Relaxed structures from a DFT study of the reaction Sb (adatom) + Ge (top layer) → Sb (top layer) + Ge (adatom) (an adatom's exchange into the top layer) on clean Ge(001)-2×1

They can include metastable forms and reference structures, such as a clean host or a free molecule. Learned potentials proposed many of the starting structures, and made any amorphous part.

A slab (Ge112H32Sb, net moment 1 μB), relaxed in r2SCAN+rVV10 with the first 64 atoms held:
145
Lattice="16.001 0 0 0 16.001 0 0 0 25" pbc="T T F"
H 2 0.829 6
H 6 0.829 6
H 10.001 0.829 6
H 14.001 0.829 6
H 2 3.171 6
H 6 3.171 6
H 10.001 3.171 6
H 14.001 3.171 6
H 2 4.829 6
H 6 4.829 6
H 10.001 4.829 6
H 14.001 4.829 6
H 2 7.171 6
H 6 7.171 6
H 10.001 7.171 6
H 14.001 7.171 6
H 2 8.83 6
H 6 8.83 6
H 10.001 8.83 6
H 14.001 8.83 6
H 2 11.172 6
H 6 11.172 6
H 10.001 11.172 6
H 14.001 11.172 6
H 2 12.83 6
H 6 12.83 6
H 10.001 12.83 6
H 14.001 12.83 6
H 2 15.172 6
H 6 15.172 6
H 10.001 15.172 6
H 14.001 15.172 6
Ge 2 2 7
Ge 6 2 7
Ge 10.001 2 7
Ge 14.001 2 7
Ge 2 6 7
Ge 6 6 7
Ge 10.001 6 7
Ge 14.001 6 7
Ge 2 10.001 7
Ge 6 10.001 7
Ge 10.001 10.001 7
Ge 14.001 10.001 7
Ge 2 14.001 7
Ge 6 14.001 7
Ge 10.001 14.001 7
Ge 14.001 14.001 7
Ge 0 2 8.414
Ge 4 2 8.414
Ge 8.001 2 8.414
Ge 12.001 2 8.414
Ge 0 6 8.414
Ge 4 6 8.414
Ge 8.001 6 8.414
Ge 12.001 6 8.414
Ge 0 10.001 8.414
Ge 4 10.001 8.414
Ge 8.001 10.001 8.414
Ge 12.001 10.001 8.414
Ge 0 14.001 8.414
Ge 4 14.001 8.414
Ge 8.001 14.001 8.414
Ge 12.001 14.001 8.414
Ge 4.012 -0.001 9.825
Ge 7.935 -0.001 9.827
Ge 12.018 0.001 9.824
Ge 4.053 4.002 9.833
Ge 7.975 4.004 9.835
Ge 12.061 3.999 9.821
Ge 15.995 4.004 9.834
Ge 4.011 7.999 9.818
Ge 7.96 7.989 9.803
Ge 12.018 7.998 9.82
Ge 15.94 8 9.828
Ge 4.039 11.999 9.824
Ge 8.004 12.011 9.808
Ge 12.064 12.002 9.821
Ge 15.975 12.004 9.825
Ge 15.952 15.996 9.837
Ge 9.97 0.003 11.142
Ge 10.03 4.002 11.144
Ge 9.974 7.998 11.14
Ge 10.034 12.003 11.146
Ge 2.033 4.021 11.179
Ge 1.977 7.978 11.156
Ge 2.011 12.013 11.167
Ge 1.987 15.992 11.172
Ge 5.962 0.008 11.335
Ge 13.973 0 11.331
Ge 14.027 3.999 11.325
Ge 5.996 7.958 11.276
Ge 13.966 7.994 11.326
Ge 6.036 12.029 11.276
Ge 14.02 12.003 11.335
Ge 6.012 4.014 11.35
Ge 1.994 2.002 12.542
Ge 9.998 2.001 12.532
Ge 10 6.003 12.536
Ge 1.817 9.994 12.508
Ge 9.98 9.998 12.528
Ge 10.001 14.005 12.533
Ge 2.029 6.014 12.589
Ge 6.089 9.993 12.636
Ge 1.992 13.991 12.581
Ge 5.992 2.005 12.805
Ge 14.002 2.002 12.79
Ge 5.973 6.017 12.827
Ge 14.006 5.993 12.785
Ge 13.97 9.993 12.781
Ge 6.013 13.995 12.788
Ge 14.001 14.008 12.796
Ge 3.943 9.977 13.795
Ge 0.085 1.885 14.134
Ge 8.087 1.874 14.129
Ge 11.913 2.128 14.125
Ge 3.902 2.162 14.143
Ge 11.918 5.869 14.125
Ge 0.077 6.147 14.133
Ge 8.082 6.134 14.124
Ge 8.062 9.868 14.125
Ge 11.888 10.122 14.115
Ge 11.912 13.867 14.129
Ge 0.087 14.106 14.132
Ge 8.09 14.135 14.128
Ge 3.892 5.965 14.214
Ge 0.014 9.862 14.162
Ge 3.941 13.952 14.178
Ge 0.984 4.021 14.91
Ge 8.987 4.006 14.913
Ge 11.001 7.992 14.914
Ge 8.968 11.997 14.906
Ge 11.015 15.999 14.915
Ge 2.951 0.058 14.96
Ge 3.005 8.082 15.243
Ge 3.06 11.886 15.261
Ge 0.569 11.983 15.285
Ge 8.622 0.004 15.744
Ge 11.376 4 15.737
Ge 8.6 8 15.743
Ge 11.36 11.989 15.735
Ge 0.563 15.999 15.736
Ge 3.357 4.029 15.759
Ge 0.513 8.01 15.778
Sb 4.466 9.98 16.449

A slab (Ge112H32Sb, net moment 1 μB), relaxed in r2SCAN+rVV10 with the first 64 atoms held:
145
Lattice="16.001 0 0 0 16.001 0 0 0 25" pbc="T T F"
H 2 0.829 6
H 6 0.829 6
H 10.001 0.829 6
H 14.001 0.829 6
H 2 3.171 6
H 6 3.171 6
H 10.001 3.171 6
H 14.001 3.171 6
H 2 4.829 6
H 6 4.829 6
H 10.001 4.829 6
H 14.001 4.829 6
H 2 7.171 6
H 6 7.171 6
H 10.001 7.171 6
H 14.001 7.171 6
H 2 8.83 6
H 6 8.83 6
H 10.001 8.83 6
H 14.001 8.83 6
H 2 11.172 6
H 6 11.172 6
H 10.001 11.172 6
H 14.001 11.172 6
H 2 12.83 6
H 6 12.83 6
H 10.001 12.83 6
H 14.001 12.83 6
H 2 15.172 6
H 6 15.172 6
H 10.001 15.172 6
H 14.001 15.172 6
Ge 2 2 7
Ge 6 2 7
Ge 10.001 2 7
Ge 14.001 2 7
Ge 2 6 7
Ge 6 6 7
Ge 10.001 6 7
Ge 14.001 6 7
Ge 2 10.001 7
Ge 6 10.001 7
Ge 10.001 10.001 7
Ge 14.001 10.001 7
Ge 2 14.001 7
Ge 6 14.001 7
Ge 10.001 14.001 7
Ge 14.001 14.001 7
Ge 0 2 8.414
Ge 4 2 8.414
Ge 8.001 2 8.414
Ge 12.001 2 8.414
Ge 0 6 8.414
Ge 4 6 8.414
Ge 8.001 6 8.414
Ge 12.001 6 8.414
Ge 0 10.001 8.414
Ge 4 10.001 8.414
Ge 8.001 10.001 8.414
Ge 12.001 10.001 8.414
Ge 0 14.001 8.414
Ge 4 14.001 8.414
Ge 8.001 14.001 8.414
Ge 12.001 14.001 8.414
Ge 4.057 0.001 9.821
Ge 7.986 0.005 9.816
Ge 12.061 0.003 9.821
Ge 15.986 0.001 9.824
Ge 4.015 4 9.826
Ge 7.942 4 9.827
Ge 12.012 4 9.826
Ge 15.938 4 9.824
Ge 4.057 7.999 9.821
Ge 7.985 7.996 9.816
Ge 12.061 7.997 9.821
Ge 15.986 8 9.824
Ge 4.013 12.001 9.827
Ge 7.962 12.001 9.831
Ge 12.011 12 9.831
Ge 15.933 12.001 9.828
Ge 2.029 0 11.146
Ge 10.024 0.006 11.133
Ge 1.969 4 11.144
Ge 2.029 8 11.146
Ge 10.024 7.994 11.132
Ge 1.967 12 11.147
Ge 9.97 3.998 11.155
Ge 9.982 11.999 11.181
Ge 6.028 0.01 11.317
Ge 14.029 -0.001 11.327
Ge 5.975 4.001 11.333
Ge 13.971 4 11.33
Ge 6.029 7.99 11.317
Ge 14.029 8.001 11.327
Ge 5.984 12.001 11.319
Ge 13.967 12 11.341
Ge 2.001 2 12.535
Ge 10.01 1.994 12.536
Ge 2.001 5.999 12.533
Ge 10.011 6.005 12.531
Ge 1.997 9.999 12.537
Ge 10.036 9.972 12.534
Ge 1.998 14.001 12.536
Ge 10.036 14.027 12.532
Ge 6.002 1.999 12.794
Ge 14.004 1.999 12.788
Ge 6.002 6.002 12.796
Ge 14.004 6.001 12.788
Ge 5.978 9.994 12.769
Ge 13.992 9.99 12.798
Ge 5.977 14.008 12.77
Ge 13.992 14.01 12.8
Ge 3.914 1.873 14.13
Ge 11.922 1.871 14.135
Ge 0.088 2.126 14.128
Ge 8.094 2.148 14.131
Ge 0.089 5.871 14.128
Ge 8.097 5.858 14.128
Ge 3.913 6.132 14.13
Ge 11.92 6.133 14.131
Ge 3.908 9.873 14.133
Ge 11.899 9.861 14.124
Ge 8.082 9.987 14.079
Ge 0.081 10.128 14.129
Ge 0.083 13.871 14.129
Ge 8.084 14.018 14.076
Ge 3.908 14.135 14.133
Ge 11.898 14.142 14.123
Ge 3.014 4.002 14.917
Ge 11.014 4.002 14.907
Ge 0.986 8.001 14.915
Ge 3.012 12.004 14.92
Ge 0.986 15.997 14.917
Ge 9.049 0.071 14.963
Ge 9.05 7.936 14.963
Ge 8.859 12.003 15.217
Ge 11.352 12.002 15.202
Ge 3.378 0.005 15.746
Ge 0.623 3.999 15.741
Ge 8.628 4.003 15.745
Ge 3.377 8 15.745
Ge 0.62 11.999 15.743
Ge 11.437 0.001 15.765
Ge 11.438 8.001 15.765
Sb 10.084 12 17.536

A slab (Ge112H32Sb, net moment 1 μB), relaxed in r2SCAN+rVV10 with the first 64 atoms held:
145
Lattice="16.001 0 0 0 16.001 0 0 0 25" pbc="T T F"
H 2 0.829 6
H 6 0.829 6
H 10.001 0.829 6
H 14.001 0.829 6
H 2 3.171 6
H 6 3.171 6
H 10.001 3.171 6
H 14.001 3.171 6
H 2 4.829 6
H 6 4.829 6
H 10.001 4.829 6
H 14.001 4.829 6
H 2 7.171 6
H 6 7.171 6
H 10.001 7.171 6
H 14.001 7.171 6
H 2 8.83 6
H 6 8.83 6
H 10.001 8.83 6
H 14.001 8.83 6
H 2 11.172 6
H 6 11.172 6
H 10.001 11.172 6
H 14.001 11.172 6
H 2 12.83 6
H 6 12.83 6
H 10.001 12.83 6
H 14.001 12.83 6
H 2 15.172 6
H 6 15.172 6
H 10.001 15.172 6
H 14.001 15.172 6
Ge 2 2 7
Ge 6 2 7
Ge 10.001 2 7
Ge 14.001 2 7
Ge 2 6 7
Ge 6 6 7
Ge 10.001 6 7
Ge 14.001 6 7
Ge 2 10.001 7
Ge 6 10.001 7
Ge 10.001 10.001 7
Ge 14.001 10.001 7
Ge 2 14.001 7
Ge 6 14.001 7
Ge 10.001 14.001 7
Ge 14.001 14.001 7
Ge 0 2 8.414
Ge 4 2 8.414
Ge 8.001 2 8.414
Ge 12.001 2 8.414
Ge 0 6 8.414
Ge 4 6 8.414
Ge 8.001 6 8.414
Ge 12.001 6 8.414
Ge 0 10.001 8.414
Ge 4 10.001 8.414
Ge 8.001 10.001 8.414
Ge 12.001 10.001 8.414
Ge 0 14.001 8.414
Ge 4 14.001 8.414
Ge 8.001 14.001 8.414
Ge 12.001 14.001 8.414
Ge 4.007 0.001 9.825
Ge 7.937 -0.001 9.822
Ge 12.014 0 9.829
Ge 15.933 0.002 9.827
Ge 4.039 3.993 9.803
Ge 8.011 3.992 9.804
Ge 12.077 4.002 9.832
Ge 15.99 4.014 9.85
Ge 4.011 8.002 9.815
Ge 7.949 7.999 9.815
Ge 12.036 8.002 9.822
Ge 15.941 7.995 9.84
Ge 4.031 12.006 9.813
Ge 7.99 12.005 9.816
Ge 12.059 11.996 9.838
Ge 15.965 12 9.835
Ge 1.962 0.019 11.15
Ge 10.042 4.002 11.147
Ge 9.989 8.007 11.125
Ge 9.965 15.998 11.149
Ge 6.027 3.93 11.236
Ge 2.045 4.053 11.185
Ge 1.983 8.027 11.161
Ge 2.005 12.013 11.152
Ge 10.023 11.992 11.159
Ge 5.973 7.999 11.297
Ge 6.012 12.024 11.273
Ge 5.968 15.989 11.32
Ge 13.969 15.999 11.341
Ge 14.032 4.021 11.374
Ge 13.976 7.999 11.362
Ge 14.016 11.974 11.372
Ge 2.007 2.027 12.537
Ge 10.009 2.001 12.537
Ge 10.069 6.02 12.503
Ge 2.011 10.023 12.541
Ge 10.01 9.979 12.532
Ge 1.992 14.02 12.538
Ge 10 13.998 12.543
Ge 5.998 5.915 12.631
Ge 2.06 6.064 12.6
Ge 5.959 10.041 12.703
Ge 6.004 1.985 12.769
Ge 14.007 2 12.809
Ge 5.995 13.991 12.774
Ge 14.003 13.996 12.808
Ge 14.008 6.028 12.873
Ge 13.984 9.966 12.873
Ge 8.056 6.001 13.932
Ge 8.018 9.974 14.01
Ge 8.08 1.848 14.117
Ge 0.101 1.877 14.146
Ge 3.929 2.106 14.117
Ge 11.913 2.118 14.143
Ge 4.053 5.811 14.136
Ge 3.915 10.149 14.054
Ge 3.918 13.86 14.119
Ge 11.911 13.86 14.143
Ge 0.092 14.126 14.147
Ge 8.073 14.133 14.123
Ge 11.852 5.934 14.197
Ge 0.151 6.166 14.208
Ge 0.132 9.834 14.182
Ge 11.823 10.036 14.193
Ge 1.034 3.997 14.919
Ge 8.996 3.96 14.899
Ge 1.018 11.994 14.908
Ge 8.99 12.023 14.918
Ge 3.027 15.982 14.913
Ge 11.005 15.989 14.922
Ge 3.541 8.081 15.311
Ge 8.275 7.975 15.415
Ge 11.064 7.975 15.44
Ge 0.64 0 15.75
Ge 3.428 3.966 15.746
Ge 11.366 3.999 15.745
Ge 3.411 11.985 15.713
Ge 11.361 11.978 15.742
Ge 8.607 15.994 15.739
Ge 0.862 7.999 15.821
Sb 5.751 7.053 16.297

A slab (Ge112H32Sb, net moment 1 μB), relaxed in r2SCAN+rVV10 with the first 64 atoms held:
145
Lattice="16.001 0 0 0 16.001 0 0 0 25" pbc="T T F"
H 2 0.829 6
H 6 0.829 6
H 10.001 0.829 6
H 14.001 0.829 6
H 2 3.171 6
H 6 3.171 6
H 10.001 3.171 6
H 14.001 3.171 6
H 2 4.829 6
H 6 4.829 6
H 10.001 4.829 6
H 14.001 4.829 6
H 2 7.171 6
H 6 7.171 6
H 10.001 7.171 6
H 14.001 7.171 6
H 2 8.83 6
H 6 8.83 6
H 10.001 8.83 6
H 14.001 8.83 6
H 2 11.172 6
H 6 11.172 6
H 10.001 11.172 6
H 14.001 11.172 6
H 2 12.83 6
H 6 12.83 6
H 10.001 12.83 6
H 14.001 12.83 6
H 2 15.172 6
H 6 15.172 6
H 10.001 15.172 6
H 14.001 15.172 6
Ge 2 2 7
Ge 6 2 7
Ge 10.001 2 7
Ge 14.001 2 7
Ge 2 6 7
Ge 6 6 7
Ge 10.001 6 7
Ge 14.001 6 7
Ge 2 10.001 7
Ge 6 10.001 7
Ge 10.001 10.001 7
Ge 14.001 10.001 7
Ge 2 14.001 7
Ge 6 14.001 7
Ge 10.001 14.001 7
Ge 14.001 14.001 7
Ge 0 2 8.414
Ge 4 2 8.414
Ge 8.001 2 8.414
Ge 12.001 2 8.414
Ge 0 6 8.414
Ge 4 6 8.414
Ge 8.001 6 8.414
Ge 12.001 6 8.414
Ge 0 10.001 8.414
Ge 4 10.001 8.414
Ge 8.001 10.001 8.414
Ge 12.001 10.001 8.414
Ge 0 14.001 8.414
Ge 4 14.001 8.414
Ge 8.001 14.001 8.414
Ge 12.001 14.001 8.414
Ge 7.987 0.001 9.829
Ge 12.064 0.001 9.822
Ge 15.995 -0.001 9.825
Ge 4.037 4.001 9.834
Ge 7.943 4.005 9.838
Ge 12.012 3.996 9.816
Ge 15.97 3.995 9.814
Ge 4.059 8.006 9.841
Ge 7.965 7.999 9.822
Ge 12.052 8.002 9.815
Ge 15.99 7.999 9.814
Ge 7.924 11.999 9.832
Ge 11.99 12.009 9.804
Ge 15.963 12.008 9.804
Ge 4.067 15.999 9.827
Ge 4.01 11.986 9.851
Ge 10.036 0.004 11.147
Ge 10.012 7.994 11.124
Ge 9.959 12 11.147
Ge 1.996 3.985 11.151
Ge 9.979 4.009 11.16
Ge 2.016 7.972 11.163
Ge 1.954 11.945 11.188
Ge 13.974 12.072 11.235
Ge 2.038 15.98 11.151
Ge 6.032 0.002 11.342
Ge 14.034 0.012 11.32
Ge 13.989 3.978 11.273
Ge 14.029 8.002 11.297
Ge 5.986 4.026 11.372
Ge 6.025 8.002 11.362
Ge 5.969 11.981 11.374
Ge 2.009 1.979 12.54
Ge 10.001 2.002 12.543
Ge 1.991 5.974 12.54
Ge 9.992 6.022 12.532
Ge 9.931 9.982 12.502
Ge 1.994 13.973 12.539
Ge 9.992 14.002 12.536
Ge 1.938 9.932 12.606
Ge 14 10.087 12.629
Ge 14.044 5.961 12.704
Ge 5.999 2.005 12.808
Ge 14.007 2.01 12.774
Ge 5.994 14.002 12.81
Ge 13.999 14.016 12.769
Ge 6.018 6.034 12.872
Ge 5.993 9.974 12.871
Ge 11.943 10 13.931
Ge 11.983 6.026 14.009
Ge 3.909 1.875 14.149
Ge 11.929 1.867 14.122
Ge 0.082 2.143 14.121
Ge 8.091 2.142 14.143
Ge 0.088 5.85 14.055
Ge 15.942 10.196 14.138
Ge 0.072 13.897 14.119
Ge 8.089 13.884 14.142
Ge 3.9 14.124 14.148
Ge 11.921 14.153 14.116
Ge 8.178 5.964 14.19
Ge 3.869 6.166 14.181
Ge 3.85 9.835 14.21
Ge 8.149 10.066 14.196
Ge 0.973 0.021 14.915
Ge 8.998 0.013 14.923
Ge 2.984 4.006 14.911
Ge 11.011 3.976 14.918
Ge 2.967 12.004 14.922
Ge 11.004 12.042 14.897
Ge 0.479 7.917 15.308
Ge 8.937 8.026 15.435
Ge 11.729 8.027 15.414
Ge 11.397 0.008 15.74
Ge 0.59 4.017 15.717
Ge 8.642 4.023 15.74
Ge 8.635 12.003 15.742
Ge 3.36 0 15.752
Ge 3.149 8.001 15.824
Ge 0.573 12.039 15.75
Sb 14.274 8.949 16.294

A slab (Ge112H32Sb, net moment 1 μB), relaxed in r2SCAN+rVV10 with the first 64 atoms held:
145
Lattice="16.001 0 0 0 16.001 0 0 0 25" pbc="T T F"
H 2 0.829 6
H 6 0.829 6
H 10.001 0.829 6
H 14.001 0.829 6
H 2 3.171 6
H 6 3.171 6
H 10.001 3.171 6
H 14.001 3.171 6
H 2 4.829 6
H 6 4.829 6
H 10.001 4.829 6
H 14.001 4.829 6
H 2 7.171 6
H 6 7.171 6
H 10.001 7.171 6
H 14.001 7.171 6
H 2 8.83 6
H 6 8.83 6
H 10.001 8.83 6
H 14.001 8.83 6
H 2 11.172 6
H 6 11.172 6
H 10.001 11.172 6
H 14.001 11.172 6
H 2 12.83 6
H 6 12.83 6
H 10.001 12.83 6
H 14.001 12.83 6
H 2 15.172 6
H 6 15.172 6
H 10.001 15.172 6
H 14.001 15.172 6
Ge 2 2 7
Ge 6 2 7
Ge 10.001 2 7
Ge 14.001 2 7
Ge 2 6 7
Ge 6 6 7
Ge 10.001 6 7
Ge 14.001 6 7
Ge 2 10.001 7
Ge 6 10.001 7
Ge 10.001 10.001 7
Ge 14.001 10.001 7
Ge 2 14.001 7
Ge 6 14.001 7
Ge 10.001 14.001 7
Ge 14.001 14.001 7
Ge 0 2 8.414
Ge 4 2 8.414
Ge 8.001 2 8.414
Ge 12.001 2 8.414
Ge 0 6 8.414
Ge 4 6 8.414
Ge 8.001 6 8.414
Ge 12.001 6 8.414
Ge 0 10.001 8.414
Ge 4 10.001 8.414
Ge 8.001 10.001 8.414
Ge 12.001 10.001 8.414
Ge 0 14.001 8.414
Ge 4 14.001 8.414
Ge 8.001 14.001 8.414
Ge 12.001 14.001 8.414
Ge 4.025 0.003 9.836
Ge 7.948 0.002 9.833
Ge 12.006 0.003 9.835
Ge 15.94 0 9.822
Ge 4.041 3.989 9.803
Ge 7.989 3.999 9.818
Ge 12.061 3.999 9.827
Ge 15.983 3.999 9.819
Ge 3.997 8.01 9.808
Ge 7.961 7.999 9.823
Ge 12.027 8.004 9.825
Ge 15.939 8.002 9.821
Ge 4.065 12 9.827
Ge 7.988 12 9.826
Ge 12.05 11.995 9.837
Ge 15.985 12.002 9.824
Ge 1.97 0.002 11.144
Ge 2.026 3.998 11.14
Ge 1.967 8.002 11.146
Ge 2.031 12.005 11.142
Ge 9.967 0.02 11.18
Ge 10.023 3.979 11.156
Ge 9.99 8.013 11.165
Ge 10.014 11.993 11.172
Ge 13.975 0 11.324
Ge 6.004 3.957 11.276
Ge 14.036 3.994 11.326
Ge 5.965 8.028 11.277
Ge 13.982 8.003 11.334
Ge 6.037 12.008 11.335
Ge 14.03 12.001 11.331
Ge 5.989 0.013 11.351
Ge 2 2.003 12.534
Ge 2.021 5.998 12.529
Ge 10.184 5.996 12.508
Ge 2 10.005 12.531
Ge 2.003 14.002 12.535
Ge 10.007 14.002 12.546
Ge 9.97 2.015 12.588
Ge 5.912 5.992 12.635
Ge 10.01 9.99 12.578
Ge 6.027 2.017 12.829
Ge 13.995 1.993 12.786
Ge 14.031 5.994 12.78
Ge 5.987 9.994 12.789
Ge 14.001 10.008 12.797
Ge 6.009 14.005 12.805
Ge 14.001 14.003 12.788
Ge 8.057 5.97 13.796
Ge 0.084 1.866 14.125
Ge 3.916 2.135 14.124
Ge 11.922 2.148 14.131
Ge 3.94 5.869 14.125
Ge 0.111 6.12 14.115
Ge 0.091 9.866 14.129
Ge 3.909 10.137 14.128
Ge 11.913 10.107 14.132
Ge 3.915 13.877 14.131
Ge 11.919 13.887 14.136
Ge 0.087 14.127 14.127
Ge 8.097 14.16 14.146
Ge 8.109 1.964 14.216
Ge 11.986 5.863 14.161
Ge 8.061 9.95 14.173
Ge 3.014 0.007 14.914
Ge 11.018 0.021 14.911
Ge 0.999 3.99 14.914
Ge 3.033 7.998 14.905
Ge 0.985 11.997 14.916
Ge 9.049 12.056 14.961
Ge 8.994 4.078 15.247
Ge 8.939 7.883 15.258
Ge 11.43 7.984 15.285
Ge 3.401 4.001 15.743
Ge 0.641 7.987 15.735
Ge 3.378 12.006 15.745
Ge 11.438 11.999 15.736
Ge 0.625 15.999 15.738
Ge 8.644 0.026 15.759
Ge 11.488 4.011 15.778
Sb 7.534 5.98 16.449

A slab (Ge112H32Sb, net moment 1 μB), relaxed in r2SCAN+rVV10 with the first 64 atoms held:
145
Lattice="16.001 0 0 0 16.001 0 0 0 25" pbc="T T F"
H 2 0.829 6
H 6 0.829 6
H 10.001 0.829 6
H 14.001 0.829 6
H 2 3.171 6
H 6 3.171 6
H 10.001 3.171 6
H 14.001 3.171 6
H 2 4.829 6
H 6 4.829 6
H 10.001 4.829 6
H 14.001 4.829 6
H 2 7.171 6
H 6 7.171 6
H 10.001 7.171 6
H 14.001 7.171 6
H 2 8.83 6
H 6 8.83 6
H 10.001 8.83 6
H 14.001 8.83 6
H 2 11.172 6
H 6 11.172 6
H 10.001 11.172 6
H 14.001 11.172 6
H 2 12.83 6
H 6 12.83 6
H 10.001 12.83 6
H 14.001 12.83 6
H 2 15.172 6
H 6 15.172 6
H 10.001 15.172 6
H 14.001 15.172 6
Ge 2 2 7
Ge 6 2 7
Ge 10.001 2 7
Ge 14.001 2 7
Ge 2 6 7
Ge 6 6 7
Ge 10.001 6 7
Ge 14.001 6 7
Ge 2 10.001 7
Ge 6 10.001 7
Ge 10.001 10.001 7
Ge 14.001 10.001 7
Ge 2 14.001 7
Ge 6 14.001 7
Ge 10.001 14.001 7
Ge 14.001 14.001 7
Ge 0 2 8.414
Ge 4 2 8.414
Ge 8.001 2 8.414
Ge 12.001 2 8.414
Ge 0 6 8.414
Ge 4 6 8.414
Ge 8.001 6 8.414
Ge 12.001 6 8.414
Ge 0 10.001 8.414
Ge 4 10.001 8.414
Ge 8.001 10.001 8.414
Ge 12.001 10.001 8.414
Ge 0 14.001 8.414
Ge 4 14.001 8.414
Ge 8.001 14.001 8.414
Ge 12.001 14.001 8.414
Ge 4.017 -0.001 9.825
Ge 4.055 4 9.82
Ge 7.967 4.003 9.812
Ge 12.04 3.997 9.821
Ge 15.996 4.008 9.813
Ge 4.023 8 9.828
Ge 7.971 7.996 9.841
Ge 12.018 7.999 9.831
Ge 15.937 8 9.83
Ge 4.058 12.002 9.82
Ge 7.994 12.007 9.827
Ge 12.051 12.004 9.831
Ge 15.975 12.004 9.835
Ge 7.937 15.996 9.82
Ge 12.012 15.999 9.819
Ge 15.955 15.994 9.809
Ge 1.972 -0.001 11.144
Ge 2.028 4.002 11.147
Ge 9.998 4.006 11.137
Ge 1.973 8.003 11.145
Ge 2.029 12.003 11.144
Ge 9.968 15.973 11.141
Ge 10.002 7.986 11.194
Ge 10.027 12.01 11.168
Ge 6.015 3.995 11.324
Ge 14.03 4.024 11.29
Ge 5.991 7.999 11.33
Ge 13.967 8.012 11.346
Ge 6.027 12.01 11.316
Ge 14.013 12.008 11.349
Ge 5.972 15.998 11.33
Ge 13.991 15.971 11.29
Ge 1.986 2 12.532
Ge 9.841 1.989 12.468
Ge 2.005 6.004 12.536
Ge 2.001 10.003 12.534
Ge 10.042 10.007 12.548
Ge 2.004 14.002 12.538
Ge 10.024 5.965 12.564
Ge 10.037 14.008 12.571
Ge 14.069 1.998 12.677
Ge 5.987 1.998 12.789
Ge 5.989 5.997 12.786
Ge 14.014 5.992 12.798
Ge 5.99 10.011 12.776
Ge 13.985 10.012 12.822
Ge 6.014 13.998 12.789
Ge 13.988 14.016 12.816
Ge 11.889 2.019 13.793
Ge 0.073 1.87 14.135
Ge 8.064 1.864 14.136
Ge 3.9 2.125 14.122
Ge 3.913 5.867 14.136
Ge 8.102 5.966 14.08
Ge 11.921 5.983 14.149
Ge 0.095 6.136 14.133
Ge 0.089 9.877 14.128
Ge 8.086 10.005 14.096
Ge 3.914 10.134 14.129
Ge 3.924 13.872 14.128
Ge 0.087 14.134 14.128
Ge 8.095 14.173 14.132
Ge 11.895 10.155 14.16
Ge 11.906 13.957 14.186
Ge 0.979 4 14.916
Ge 3.02 8.003 14.917
Ge 0.99 12.006 14.917
Ge 9.045 12.082 14.937
Ge 3.011 15.995 14.918
Ge 11.071 0.084 15.206
Ge 11.222 3.893 15.313
Ge 8.81 7.992 15.279
Ge 11.261 8.054 15.31
Sb 8.528 3.94 15.734
Ge 3.372 3.99 15.744
Ge 0.628 8.009 15.746
Ge 3.381 12.006 15.743
Ge 0.611 15.999 15.747
Ge 8.54 0.03 15.772
Ge 11.421 12.042 15.765
Ge 12.316 1.916 16.403
